Relaxed structures from a DFT study of a vacancy of O at the 180° domain wall on (010) in polar orthorhombic (Pca21) HfO2

They can include metastable forms and reference structures, such as a clean host or a free molecule. Learned potentials proposed many of the starting structures, and made any amorphous part.

The defect with the wall at one place (Hf56O111), relaxed in r2SCAN+rVV10:
167
Lattice="5.0433 5.2312 0 -5.0433 5.2312 0 -0.0003 0.0004 35.0607" pbc="T T T"
O -1.273 1.368 0.229
O -3.794 6.48 0.228
O 1.249 6.48 0.228
O -1.273 6.6 0.229
Hf 0.027 2.796 1.156
Hf -2.495 5.051 1.156
Hf 2.548 5.051 1.155
Hf 0.027 8.027 1.156
O -3.142 3.28 2.113
O 1.901 3.28 2.113
O -0.621 4.566 2.113
O -0.621 9.797 2.113
O -0.611 1.947 2.887
O -3.133 5.899 2.887
O 1.91 5.899 2.886
O -0.611 7.178 2.887
Hf 0.047 0.174 3.844
Hf 0.047 5.405 3.845
Hf -2.474 7.67 3.844
Hf 2.569 7.67 3.844
O -1.215 3.852 4.793
O -3.737 3.991 4.793
O 1.306 3.991 4.793
O -1.215 9.083 4.793
O 1.306 1.375 5.22
O -1.216 6.467 5.22
O 3.828 6.467 5.22
O 1.306 6.607 5.22
Hf 0.048 2.789 6.169
Hf -2.473 5.053 6.169
Hf 2.57 5.053 6.169
Hf 0.048 8.02 6.169
O -3.13 3.28 7.125
O 1.913 3.28 7.126
O -0.609 4.561 7.126
O -0.609 9.792 7.126
O -0.617 1.947 7.9
O -3.139 5.893 7.9
O 1.905 5.893 7.899
O -0.617 7.178 7.9
Hf 0.032 0.176 8.857
Hf 0.032 5.407 8.857
Hf -2.49 7.663 8.857
Hf 2.553 7.663 8.857
O 1.255 3.86 9.784
O -1.266 3.978 9.785
O 3.777 3.978 9.784
O 1.255 9.09 9.783
O 1.284 1.363 10.238
O -1.238 6.475 10.237
O 3.805 6.475 10.237
O 1.284 6.593 10.237
Hf -0.014 2.791 11.165
Hf -2.536 5.046 11.165
Hf 2.508 5.046 11.164
Hf -0.014 8.021 11.165
O -1.886 3.277 12.124
O 3.157 3.276 12.122
O 0.637 4.558 12.124
O 0.634 9.791 12.121
O 0.626 1.942 12.896
O -1.897 5.893 12.894
O 3.149 5.893 12.894
O 0.628 7.17 12.893
Hf -0.032 0.169 13.852
Hf -0.033 5.4 13.853
Hf -2.556 7.67 13.853
Hf 2.488 7.664 13.852
O 1.228 3.844 14.813
O -1.288 3.986 14.81
O 3.753 3.993 14.802
O 1.231 9.074 14.799
O -1.289 1.378 15.228
O -3.813 6.46 15.231
O 1.229 6.456 15.23
O -1.291 6.609 15.215
Hf -0.028 2.777 16.183
Hf -2.55 5.049 16.174
Hf 2.497 5.053 16.187
Hf -0.034 8.014 16.18
O 3.161 3.285 17.14
O 0.657 9.772 17.144
O -1.866 3.296 17.161
O 0.658 4.531 17.175
O 0.636 1.92 17.916
O -1.85 5.917 17.869
O 3.154 5.915 17.895
O 0.644 7.164 17.896
Hf 0.002 0.152 18.875
Hf -0.043 5.399 18.854
Hf -2.579 7.66 18.861
Hf 2.501 7.661 18.862
O -1.308 4.015 19.819
O 3.738 3.997 19.823
O 1.221 9.078 19.82
O 1.219 3.798 19.854
O -1.238 1.377 20.235
O 1.22 6.451 20.235
O -1.365 6.623 20.253
Hf -0.065 2.815 21.209
Hf -2.588 5.093 21.166
Hf 2.492 5.053 21.192
Hf -0.049 8.027 21.188
O 0.615 9.811 22.137
O -1.915 3.308 22.154
O 3.178 3.318 22.185
O 0.65 4.561 22.182
O 0.667 1.92 22.864
O -1.885 5.92 22.896
O 3.16 5.932 22.894
O 0.627 7.182 22.901
Hf -0.052 0.176 23.87
Hf -0.051 5.413 23.875
Hf -2.563 7.677 23.876
Hf 2.468 7.686 23.872
O 1.211 3.844 24.835
O -1.311 4.011 24.833
O 3.734 4.013 24.84
O 1.208 9.085 24.829
O -1.308 1.396 25.238
O -3.835 6.464 25.238
O 1.212 6.467 25.244
O -1.311 6.627 25.25
Hf -0.048 2.792 26.205
Hf -2.571 5.067 26.205
Hf 2.472 5.067 26.205
Hf -0.048 8.027 26.208
O -1.887 3.307 27.181
O 3.159 3.308 27.186
O 0.637 4.552 27.183
O 0.638 9.784 27.183
O 0.64 1.935 27.912
O -1.883 5.921 27.914
O 3.163 5.923 27.911
O 0.639 7.167 27.914
Hf -0.044 0.177 28.893
Hf -0.044 5.407 28.892
Hf -2.565 7.679 28.892
Hf 2.478 7.68 28.891
O 1.217 3.85 29.848
O -1.305 4.004 29.847
O 3.739 4.005 29.848
O 1.217 9.082 29.848
O -1.305 1.387 30.264
O -3.827 6.468 30.265
O 1.217 6.468 30.265
O -1.305 6.618 30.265
Hf -0.046 2.793 31.221
Hf -2.568 5.06 31.221
Hf 2.475 5.06 31.221
Hf -0.046 8.025 31.221
O -1.906 3.288 32.179
O 3.137 3.288 32.179
O 0.616 4.565 32.179
O 0.616 9.796 32.179
O 0.627 1.951 32.95
O -1.894 5.9 32.95
O 3.149 5.901 32.949
O 0.627 7.182 32.949
Hf -0.022 0.182 33.91
Hf -0.022 5.413 33.91
Hf -2.544 7.669 33.909
Hf 2.5 7.669 33.909
O -1.244 3.865 34.836
O -3.766 3.984 34.836
O 1.277 3.984 34.836
O -1.244 9.096 34.836

The defect with the wall at one place (Hf56O111), relaxed in r2SCAN+rVV10:
167
Lattice="5.0433 5.2312 0 -5.0433 5.2312 0 -0.0003 0.0004 35.0607" pbc="T T T"
O 1.179 1.254 0.228
O 1.179 6.485 0.227
O -1.343 6.603 0.227
O 3.701 6.603 0.227
Hf -0.044 2.801 1.156
Hf -2.566 5.057 1.156
Hf 2.477 5.057 1.155
Hf -0.045 8.033 1.155
O 1.828 3.288 2.112
O -0.695 4.571 2.115
O 4.348 4.572 2.113
O 1.825 8.521 2.115
O -0.684 1.954 2.885
O -3.207 5.905 2.886
O 1.834 5.909 2.883
O -0.687 7.185 2.885
Hf -0.026 0.178 3.844
Hf -0.026 5.415 3.843
Hf -2.549 7.679 3.843
Hf 2.495 7.678 3.844
O -1.294 3.861 4.802
O -3.809 4.003 4.804
O 1.23 4.004 4.79
O -1.291 9.085 4.793
O 1.232 1.387 5.222
O -1.292 6.469 5.218
O 3.753 6.47 5.206
O 1.233 6.624 5.221
Hf -0.031 2.798 6.165
Hf -2.554 5.071 6.174
Hf 2.496 5.065 6.171
Hf -0.036 8.025 6.178
O 1.805 3.306 7.135
O 4.343 4.563 7.131
O -0.716 4.551 7.152
O 1.803 8.548 7.167
O -0.732 1.931 7.861
O -3.219 5.928 7.906
O 1.817 5.914 7.887
O -0.694 7.163 7.885
Hf 2.503 7.68 8.845
Hf -0.004 0.188 8.852
Hf -0.041 5.418 8.854
Hf -2.585 7.695 8.866
O -1.276 3.833 9.81
O -3.802 4.049 9.845
O 1.238 4 9.811
O -1.279 9.083 9.813
O -1.347 6.472 10.226
O 3.824 6.457 10.245
O 1.239 6.627 10.225
Hf 0.005 2.755 11.157
Hf -2.519 5.032 11.2
Hf 2.509 5.051 11.178
Hf -0.033 8.026 11.184
O 1.847 3.267 12.126
O -0.668 4.538 12.146
O 4.325 4.529 12.177
O 1.81 8.517 12.173
O -0.697 1.927 12.888
O -3.25 5.927 12.856
O 1.833 5.897 12.893
O -0.699 7.146 12.885
Hf -0.02 0.171 13.867
Hf -0.008 5.393 13.864
Hf -2.531 7.672 13.861
Hf 2.511 7.665 13.866
O -1.273 3.837 14.824
O -3.794 4.003 14.826
O 1.252 3.993 14.819
O -1.274 9.066 14.831
O 1.251 1.383 15.229
O -1.275 6.451 15.23
O 3.771 6.452 15.242
O 1.248 6.611 15.236
Hf -0.013 2.78 16.196
Hf -2.535 5.055 16.196
Hf 2.507 5.052 16.199
Hf -0.012 8.012 16.196
O 1.822 3.295 17.174
O -0.696 4.541 17.172
O 4.344 4.54 17.177
O 1.824 8.526 17.174
O -0.7 1.927 17.905
O -3.223 5.912 17.903
O 1.822 5.911 17.905
O -0.702 7.156 17.902
Hf -0.018 0.168 18.884
Hf -0.017 5.399 18.883
Hf -2.539 7.671 18.884
Hf 2.504 7.671 18.884
O -1.278 3.843 19.838
O -3.799 3.997 19.838
O 1.244 3.997 19.838
O -1.278 9.074 19.839
O 1.244 1.379 20.256
O -1.277 6.461 20.255
O 3.766 6.461 20.256
O 1.244 6.61 20.256
Hf -0.015 2.787 21.212
Hf -2.536 5.054 21.213
Hf 2.507 5.054 21.213
Hf -0.015 8.018 21.212
O 1.845 3.282 22.17
O -0.676 4.56 22.169
O 4.368 4.56 22.169
O 1.846 8.513 22.169
O -0.688 1.947 22.94
O -3.209 5.896 22.94
O 1.834 5.896 22.94
O -0.688 7.178 22.94
Hf -0.038 0.179 23.9
Hf -0.038 5.41 23.9
Hf -2.559 7.666 23.9
Hf 2.484 7.666 23.9
O 1.185 3.864 24.826
O -1.337 3.982 24.826
O 3.706 3.982 24.826
O 1.185 9.095 24.826
O 1.213 1.367 25.279
O -1.308 6.479 25.28
O 3.735 6.479 25.28
O 1.213 6.598 25.279
Hf -0.086 2.796 26.207
Hf -2.608 5.051 26.207
Hf 2.436 5.051 26.207
Hf -0.086 8.027 26.207
O -1.96 3.282 27.164
O 3.083 3.282 27.164
O 0.561 4.567 27.164
O 0.561 9.798 27.164
O 0.552 1.949 27.937
O -1.97 5.901 27.938
O 3.073 5.901 27.938
O 0.552 7.18 27.938
Hf -0.106 0.177 28.895
Hf -0.106 5.409 28.895
Hf -2.628 7.673 28.896
Hf 2.415 7.673 28.896
O 1.156 3.856 29.843
O -1.366 3.996 29.843
O 3.678 3.996 29.843
O 1.156 9.087 29.843
O 1.156 1.241 30.271
O 1.156 6.472 30.271
O -1.365 6.612 30.271
O 3.678 6.611 30.271
Hf -0.108 2.795 31.22
Hf -2.629 5.059 31.22
Hf 2.414 5.059 31.22
Hf -0.108 8.026 31.22
O -1.972 3.287 32.177
O 3.071 3.287 32.177
O 0.549 4.568 32.176
O 0.549 9.799 32.176
O 0.558 1.954 32.951
O -1.964 5.901 32.95
O 3.079 5.901 32.95
O 0.558 7.186 32.95
Hf -0.091 0.185 33.908
Hf -0.091 5.416 33.908
Hf -2.612 7.672 33.909
Hf 2.431 7.672 33.909
O -1.314 3.869 34.836
O 3.729 3.869 34.835
O -3.835 3.989 34.835
O 1.208 3.989 34.834

The defect with the wall at one place (Hf56O111), relaxed in r2SCAN+rVV10:
167
Lattice="5.0433 5.2312 0 -5.0433 5.2312 0 -0.0003 0.0004 35.0607" pbc="T T T"
O -1.27 1.365 0.23
O -3.791 6.477 0.23
O 1.252 6.477 0.23
O -1.27 6.596 0.23
Hf 0.03 2.793 1.158
Hf -2.492 5.048 1.158
Hf 2.551 5.048 1.158
Hf 0.029 8.024 1.158
O -3.14 3.277 2.115
O 1.904 3.278 2.115
O -0.619 4.562 2.115
O -0.618 9.794 2.115
O -0.609 1.943 2.888
O -3.131 5.896 2.888
O 1.912 5.896 2.888
O -0.609 7.175 2.888
Hf 0.05 0.171 3.847
Hf 0.05 5.402 3.847
Hf -2.472 7.667 3.846
Hf 2.571 7.667 3.846
O -1.212 3.849 4.794
O -3.734 3.989 4.794
O 1.309 3.988 4.795
O -1.213 9.08 4.794
O 1.309 1.373 5.222
O -1.213 6.464 5.221
O 3.83 6.465 5.221
O 1.309 6.603 5.222
Hf 0.05 2.786 6.171
Hf -2.471 5.05 6.172
Hf 2.573 5.05 6.17
Hf 0.051 8.017 6.171
O -3.126 3.276 7.126
O 1.914 3.279 7.129
O -0.608 4.557 7.128
O -0.605 9.79 7.126
O -0.615 1.943 7.902
O -3.136 5.891 7.903
O 1.907 5.89 7.902
O -0.614 7.175 7.899
Hf 0.035 0.173 8.858
Hf 0.035 5.403 8.859
Hf -2.487 7.662 8.861
Hf 2.555 7.657 8.859
O 1.256 3.857 9.792
O -1.26 3.969 9.79
O 3.781 3.978 9.78
O 1.259 9.085 9.777
O 1.286 1.361 10.244
O -1.236 6.468 10.229
O 3.81 6.473 10.242
O 1.285 6.589 10.243
Hf -0.011 2.783 11.169
Hf -2.533 5.039 11.159
Hf 2.514 5.044 11.173
Hf -0.017 8.02 11.166
O -1.883 3.274 12.127
O 3.145 3.264 12.105
O 0.64 4.548 12.14
O 0.64 9.789 12.108
O 0.614 1.933 12.921
O -1.876 5.897 12.877
O 3.128 5.897 12.902
O 0.619 7.179 12.902
Hf -0.043 5.401 13.842
Hf -2.579 7.654 13.848
Hf 2.5 7.656 13.85
Hf 0.001 0.154 13.861
O 1.222 3.806 14.832
O -1.305 4.007 14.798
O 3.742 3.988 14.802
O 1.225 9.083 14.799
O -1.233 1.371 15.224
O 1.224 6.454 15.224
O -1.361 6.617 15.241
Hf -2.585 5.089 16.149
Hf -0.058 2.814 16.189
Hf 2.497 5.051 16.174
Hf -0.046 8.027 16.17
O -1.914 3.305 17.134
O 0.615 9.81 17.117
O 3.178 3.315 17.166
O 0.651 4.56 17.163
O 0.666 1.919 17.848
O -1.887 5.917 17.881
O 3.159 5.929 17.879
O 0.626 7.181 17.886
Hf -0.051 0.174 18.853
Hf -0.05 5.411 18.857
Hf -2.562 7.675 18.859
Hf 2.47 7.684 18.855
O 1.212 3.843 19.817
O -1.309 4.009 19.815
O 3.735 4.011 19.822
O 1.21 9.084 19.811
O -1.306 1.395 20.221
O -3.833 6.463 20.22
O 1.214 6.465 20.227
O -1.309 6.626 20.233
Hf -0.046 2.79 21.188
Hf -2.569 5.066 21.188
Hf 2.475 5.065 21.188
Hf -0.045 8.025 21.19
O -1.883 3.307 22.165
O 3.164 3.307 22.17
O 0.641 4.549 22.167
O 0.642 9.781 22.167
O 0.643 1.933 22.893
O -1.881 5.921 22.895
O 3.165 5.923 22.892
O 0.641 7.165 22.895
Hf -0.044 0.174 23.875
Hf -0.045 5.405 23.874
Hf -2.566 7.679 23.875
Hf 2.477 7.68 23.874
O 1.215 3.845 24.836
O -1.306 4.008 24.836
O 3.737 4.009 24.837
O 1.215 9.076 24.836
O -1.306 1.392 25.243
O -3.827 6.46 25.244
O 1.216 6.46 25.244
O -1.306 6.623 25.244
Hf -0.044 2.789 26.208
Hf -2.565 5.063 26.207
Hf 2.478 5.063 26.207
Hf -0.043 8.02 26.208
O -1.88 3.303 27.185
O 3.163 3.303 27.185
O 0.642 4.548 27.185
O 0.642 9.779 27.185
O 0.645 1.931 27.914
O -1.877 5.918 27.914
O 3.167 5.918 27.914
O 0.645 7.163 27.914
Hf -0.039 0.173 28.894
Hf -0.039 5.404 28.894
Hf -2.561 7.676 28.894
Hf 2.482 7.676 28.894
O 1.221 3.847 29.85
O -1.3 4.001 29.85
O 3.743 4.001 29.85
O 1.221 9.078 29.85
O -1.301 1.383 30.266
O -3.823 6.465 30.266
O 1.221 6.465 30.266
O -1.301 6.614 30.266
Hf -0.042 2.79 31.224
Hf -2.564 5.057 31.223
Hf 2.48 5.057 31.223
Hf -0.042 8.021 31.224
O -1.902 3.284 32.181
O 3.141 3.284 32.181
O 0.62 4.562 32.181
O 0.62 9.793 32.181
O 0.631 1.948 32.951
O -1.89 5.897 32.951
O 3.153 5.897 32.951
O 0.631 7.179 32.951
Hf -0.019 0.179 33.912
Hf -0.019 5.41 33.912
Hf -2.54 7.666 33.911
Hf 2.503 7.665 33.911
O -1.241 3.862 34.837
O -3.763 3.981 34.838
O 1.281 3.981 34.838
O -1.241 9.093 34.838

The defect with the wall at one place (Hf56O111), relaxed in r2SCAN+rVV10:
167
Lattice="5.0433 5.2312 0 -5.0433 5.2312 0 -0.0003 0.0004 35.0607" pbc="T T T"
O -1.272 1.366 0.23
O -3.793 6.479 0.23
O 1.25 6.479 0.23
O -1.272 6.598 0.23
Hf 0.027 2.795 1.159
Hf -2.495 5.051 1.159
Hf 2.549 5.051 1.159
Hf 0.027 8.026 1.158
O -3.145 3.282 2.117
O 1.898 3.282 2.117
O -0.623 4.564 2.116
O -0.623 9.795 2.116
O -0.614 1.946 2.887
O -3.135 5.899 2.887
O 1.908 5.9 2.887
O -0.614 7.177 2.887
Hf 0.046 0.174 3.847
Hf 0.046 5.406 3.846
Hf -2.475 7.672 3.847
Hf 2.568 7.672 3.846
O -1.216 3.849 4.801
O -3.738 3.997 4.801
O 1.305 3.997 4.8
O -1.216 9.08 4.8
O 1.304 1.383 5.219
O -1.218 6.462 5.219
O 3.825 6.463 5.219
O 1.304 6.615 5.218
Hf 0.043 2.788 6.175
Hf -2.479 5.058 6.176
Hf 2.564 5.059 6.175
Hf 0.042 8.019 6.175
O 1.885 3.298 7.149
O -0.639 9.779 7.15
O -3.161 3.299 7.151
O -0.638 4.548 7.151
O -0.638 1.932 7.885
O -3.161 5.914 7.886
O 1.881 5.916 7.883
O -0.64 7.164 7.886
Hf 0.041 0.17 8.862
Hf 0.041 5.405 8.863
Hf -2.482 7.674 8.862
Hf 2.562 7.673 8.863
O -1.223 3.851 9.817
O -3.74 3.997 9.819
O 1.302 3.998 9.809
O -1.22 9.077 9.813
O 1.303 1.376 10.239
O -1.22 6.466 10.238
O 3.825 6.465 10.228
O 1.305 6.61 10.239
Hf 0.044 2.792 11.184
Hf -2.479 5.057 11.19
Hf 2.572 5.053 11.191
Hf 0.043 8.022 11.194
O -3.129 3.281 12.149
O 1.903 3.282 12.132
O -0.612 4.563 12.145
O -0.599 9.798 12.136
O -0.634 1.946 12.907
O -3.138 5.894 12.939
O 1.903 5.885 12.93
O -0.608 7.171 12.924
Hf 0.04 0.191 13.884
Hf 0.013 5.42 13.869
Hf -2.526 7.665 13.876
Hf 2.552 7.667 13.871
O 1.252 3.825 14.814
O -1.268 3.985 14.793
O 3.767 3.988 14.802
O 1.252 9.104 14.8
O -1.195 1.25 15.266
O -1.314 6.491 15.257
O 1.271 6.594 15.253
Hf -0.003 2.784 16.156
Hf -2.539 5.04 16.184
Hf 2.507 5.047 16.181
Hf -0.03 8.034 16.171
O -1.904 3.269 17.123
O 3.159 3.29 17.143
O 0.637 4.568 17.132
O 0.623 9.8 17.123
O 0.658 1.922 17.859
O -1.893 5.893 17.909
O 3.144 5.901 17.905
O 0.612 7.184 17.905
Hf -0.041 0.172 18.859
Hf -0.036 5.403 18.857
Hf -2.554 7.665 18.862
Hf 2.477 7.673 18.858
O 1.224 3.841 19.811
O -1.298 3.995 19.813
O 3.747 3.996 19.818
O 1.222 9.082 19.813
O -1.294 1.385 20.228
O -3.821 6.461 20.224
O 1.226 6.46 20.232
O -1.296 6.613 20.239
Hf -0.036 2.786 21.188
Hf -2.557 5.059 21.188
Hf 2.486 5.058 21.188
Hf -0.035 8.017 21.189
O -1.874 3.301 22.165
O 3.171 3.3 22.168
O 0.649 4.545 22.165
O 0.649 9.777 22.166
O 0.648 1.929 22.895
O -1.876 5.914 22.897
O 3.169 5.917 22.893
O 0.647 7.16 22.897
Hf -0.038 0.17 23.874
Hf -0.038 5.401 23.874
Hf -2.559 7.674 23.875
Hf 2.483 7.675 23.875
O 1.221 3.841 24.836
O -1.3 4.003 24.836
O 3.743 4.004 24.836
O 1.221 9.072 24.836
O -1.3 1.388 25.243
O -3.822 6.457 25.244
O 1.222 6.457 25.244
O -1.299 6.619 25.245
Hf -0.039 2.785 26.207
Hf -2.56 5.059 26.208
Hf 2.483 5.059 26.208
Hf -0.039 8.017 26.207
O -1.876 3.299 27.185
O 3.167 3.299 27.185
O 0.646 4.545 27.185
O 0.646 9.777 27.185
O 0.648 1.929 27.914
O -1.874 5.916 27.914
O 3.17 5.916 27.914
O 0.648 7.16 27.914
Hf -0.037 0.171 28.894
Hf -0.037 5.402 28.894
Hf -2.558 7.674 28.894
Hf 2.485 7.674 28.894
O 1.223 3.845 29.849
O -1.299 4 29.849
O 3.745 4 29.849
O 1.223 9.077 29.849
O -1.299 1.382 30.266
O -3.821 6.464 30.266
O 1.223 6.464 30.266
O -1.299 6.613 30.266
Hf -0.041 2.79 31.223
Hf -2.562 5.056 31.224
Hf 2.481 5.056 31.224
Hf -0.041 8.021 31.223
O -1.901 3.284 32.181
O 3.142 3.284 32.181
O 0.62 4.562 32.181
O 0.62 9.793 32.181
O 0.631 1.948 32.951
O -1.891 5.898 32.951
O 3.152 5.898 32.951
O 0.631 7.179 32.951
Hf -0.02 0.179 33.911
Hf -0.02 5.411 33.911
Hf -2.541 7.667 33.911
Hf 2.502 7.667 33.911
O -1.243 3.864 34.838
O -3.764 3.983 34.838
O 1.279 3.983 34.838
O -1.243 9.095 34.838

The defect with the wall at one place (Hf56O111), relaxed in r2SCAN+rVV10:
167
Lattice="5.0433 5.2312 0 -5.0433 5.2312 0 -0.0003 0.0004 35.0607" pbc="T T T"
O 1.181 1.249 0.226
O 1.181 6.481 0.226
O -1.34 6.599 0.225
O 3.703 6.599 0.225
Hf -0.042 2.797 1.154
Hf -2.564 5.053 1.155
Hf 2.48 5.053 1.154
Hf -0.042 8.028 1.154
O 1.829 3.284 2.113
O -0.692 4.566 2.112
O 4.351 4.566 2.112
O 1.829 8.516 2.113
O -0.684 1.949 2.883
O -3.205 5.902 2.883
O 1.838 5.903 2.883
O -0.684 7.181 2.883
Hf -0.023 0.177 3.842
Hf -0.023 5.409 3.842
Hf -2.545 7.675 3.842
Hf 2.499 7.675 3.842
O -1.287 3.853 4.798
O -3.808 4.002 4.797
O 1.235 4.002 4.796
O -1.286 9.084 4.796
O 1.234 1.388 5.214
O -1.288 6.466 5.214
O 3.756 6.466 5.214
O 1.234 6.62 5.214
Hf -0.028 2.792 6.171
Hf -2.55 5.064 6.172
Hf 2.493 5.064 6.171
Hf -0.028 8.023 6.171
O 1.811 3.305 7.147
O 4.331 4.552 7.147
O 1.808 8.538 7.15
O -0.712 4.551 7.15
O -0.71 1.937 7.879
O -3.233 5.92 7.881
O 1.808 5.923 7.878
O -0.713 7.168 7.879
Hf -0.028 0.173 8.857
Hf -0.029 5.411 8.857
Hf -2.552 7.681 8.857
Hf 2.492 7.681 8.858
O -1.293 3.854 9.822
O -3.809 4.008 9.824
O 1.231 4.01 9.81
O -1.291 9.078 9.813
O 1.232 1.39 10.234
O -1.291 6.465 10.23
O 3.753 6.465 10.217
O 1.234 6.626 10.232
Hf -0.03 2.796 11.183
Hf -2.553 5.071 11.192
Hf 2.497 5.065 11.189
Hf -0.035 8.024 11.196
O 4.346 4.563 12.148
O 1.807 3.304 12.151
O -0.714 4.552 12.168
O 1.805 8.546 12.182
O -0.734 1.93 12.877
O -3.22 5.927 12.923
O 1.815 5.913 12.904
O -0.695 7.162 12.903
Hf -0.006 0.189 13.87
Hf -0.043 5.417 13.871
Hf -2.586 7.693 13.883
Hf 2.501 7.678 13.863
O -1.277 3.835 14.82
O 1.237 3.997 14.822
O -1.28 9.086 14.823
O -3.803 4.044 14.855
O -1.348 6.475 15.246
O 1.238 6.62 15.245
O 3.822 6.462 15.264
Hf 0.006 2.759 16.171
Hf -2.518 5.026 16.214
Hf 2.511 5.046 16.192
Hf -0.031 8.028 16.196
O 1.873 3.246 17.118
O -0.641 4.556 17.137
O 4.355 4.546 17.167
O 1.839 8.496 17.162
O -0.679 1.944 17.923
O -3.227 5.902 17.897
O 1.851 5.874 17.928
O -0.682 7.165 17.921
Hf -0.039 0.177 18.883
Hf -0.026 5.4 18.878
Hf -2.551 7.66 18.876
Hf 2.492 7.655 18.881
O 1.192 3.853 19.8
O -1.331 3.976 19.803
O 3.711 3.974 19.81
O 1.191 9.089 19.807
O 1.222 1.359 20.255
O -1.304 6.471 20.256
O 3.742 6.471 20.266
O 1.219 6.59 20.259
Hf -0.078 2.787 21.185
Hf -2.601 5.043 21.186
Hf 2.442 5.042 21.189
Hf -0.08 8.02 21.185
O -1.95 3.275 22.144
O 3.091 3.275 22.147
O 0.569 4.557 22.143
O 0.57 9.788 22.146
O 0.56 1.939 22.914
O -1.962 5.894 22.915
O 3.079 5.893 22.917
O 0.559 7.171 22.915
Hf -0.102 0.168 23.874
Hf -0.102 5.4 23.873
Hf -2.624 7.666 23.875
Hf 2.419 7.667 23.874
O 1.16 3.844 24.828
O -1.362 3.992 24.829
O 3.681 3.992 24.829
O 1.16 9.075 24.829
O 1.161 1.226 25.247
O 1.161 6.457 25.247
O -1.36 6.609 25.247
O 3.683 6.61 25.247
Hf -0.1 2.783 26.203
Hf -2.622 5.054 26.203
Hf 2.421 5.054 26.203
Hf -0.1 8.014 26.203
O -1.941 3.295 27.179
O 3.102 3.295 27.179
O 0.58 4.544 27.179
O 0.58 9.775 27.179
O 0.58 1.928 27.912
O -1.942 5.912 27.913
O 3.101 5.912 27.913
O 0.58 7.159 27.913
Hf -0.102 0.169 28.89
Hf -0.102 5.4 28.89
Hf -2.624 7.672 28.89
Hf 2.419 7.672 28.89
O 1.157 3.844 29.845
O -1.364 3.998 29.845
O 3.679 3.998 29.845
O 1.157 9.076 29.845
O 1.157 1.232 30.263
O 1.157 6.463 30.263
O -1.365 6.611 30.263
O 3.679 6.611 30.263
Hf -0.107 2.789 31.218
Hf -2.628 5.055 31.219
Hf 2.415 5.055 31.219
Hf -0.107 8.02 31.218
O -1.968 3.283 32.176
O 3.075 3.283 32.176
O 0.553 4.562 32.176
O 0.553 9.793 32.176
O 0.563 1.948 32.947
O -1.959 5.898 32.947
O 3.084 5.898 32.947
O 0.563 7.179 32.947
Hf -0.088 0.18 33.906
Hf -0.088 5.411 33.906
Hf -2.609 7.667 33.907
Hf 2.434 7.667 33.907
O -1.311 3.865 34.834
O -3.833 3.984 34.834
O 1.211 3.984 34.834
O -1.311 9.096 34.834
